Relaxed structures from a DFT study of anatase TiO2 with 1 Si for Ti in 16 formula units; stress-free

They can include metastable forms, forms that only their symmetry keeps from distorting, and reference structures, such as a clean host or a free molecule. Many lattices were held, and may come from another functional. Learned potentials proposed many of the starting structures, and made any amorphous part.

A crystal, started in the anatase structure (Ti15SiO32), relaxed in PBEsol with the lattice free:
{"group": "P-4m2", "cell": {"a": 7.501, "c": 9.516}, "sites": [["O", "2e", 0, 0, 0.3132], ["O", "2f", 0.5, 0.5, 0.2907], ["O", "2g", 0, 0.5, 0.3014], ["O", "2g", 0, 0.5, 0.7111], ["O", "4j", 0, 0.2411, 0.4679], ["O", "4j", 0, 0.2458, 0.0464], ["O", "4k", 0.2478, 0.5, 0.9582], ["O", "4k", 0.2509, 0.5, 0.5436], ["O", "8l", 0.2485, 0.2494, 0.209], ["Si", "1d", 0, 0, 0.5], ["Ti", "1c", 0.5, 0.5, 0.5], ["Ti", "2g", 0, 0.5, 0.5057], ["Ti", "4h", 0.2481, 0.2481, 0], ["Ti", "4j", 0, 0.2492, 0.258], ["Ti", "4k", 0.251, 0.5, 0.7511]]}

A crystal, started in the anatase structure (Ti15SiO32), relaxed in r2SCAN+rVV10 with the lattice free:
{"group": "P-4m2", "cell": {"a": 7.509, "c": 9.486}, "sites": [["O", "2e", 0, 0, 0.3134], ["O", "2f", 0.5, 0.5, 0.2902], ["O", "2g", 0, 0.5, 0.3011], ["O", "2g", 0, 0.5, 0.7117], ["O", "4j", 0, 0.2404, 0.4688], ["O", "4j", 0, 0.246, 0.0458], ["O", "4k", 0.248, 0.5, 0.9587], ["O", "4k", 0.2508, 0.5, 0.543], ["O", "8l", 0.2484, 0.249, 0.2097], ["Si", "1d", 0, 0, 0.5], ["Ti", "1c", 0.5, 0.5, 0.5], ["Ti", "2g", 0, 0.5, 0.5058], ["Ti", "4h", 0.2479, 0.2479, 0], ["Ti", "4j", 0, 0.2488, 0.2585], ["Ti", "4k", 0.251, 0.5, 0.7513]]}

A crystal, started in the anatase structure (Ti15SiO32), relaxed in LDA with the lattice free:
{"group": "P-4m2", "cell": {"a": 7.445, "c": 9.431}, "sites": [["O", "2e", 0, 0, 0.3126], ["O", "2f", 0.5, 0.5, 0.2905], ["O", "2g", 0, 0.5, 0.3008], ["O", "2g", 0, 0.5, 0.7114], ["O", "4j", 0, 0.2411, 0.4684], ["O", "4j", 0, 0.2454, 0.0462], ["O", "4k", 0.2475, 0.5, 0.9587], ["O", "4k", 0.2509, 0.5, 0.5433], ["O", "8l", 0.2486, 0.2496, 0.2093], ["Si", "1d", 0, 0, 0.5], ["Ti", "1c", 0.5, 0.5, 0.5], ["Ti", "2g", 0, 0.5, 0.5054], ["Ti", "4h", 0.2483, 0.2483, 0], ["Ti", "4j", 0, 0.2492, 0.2577], ["Ti", "4k", 0.2509, 0.5, 0.751]]}
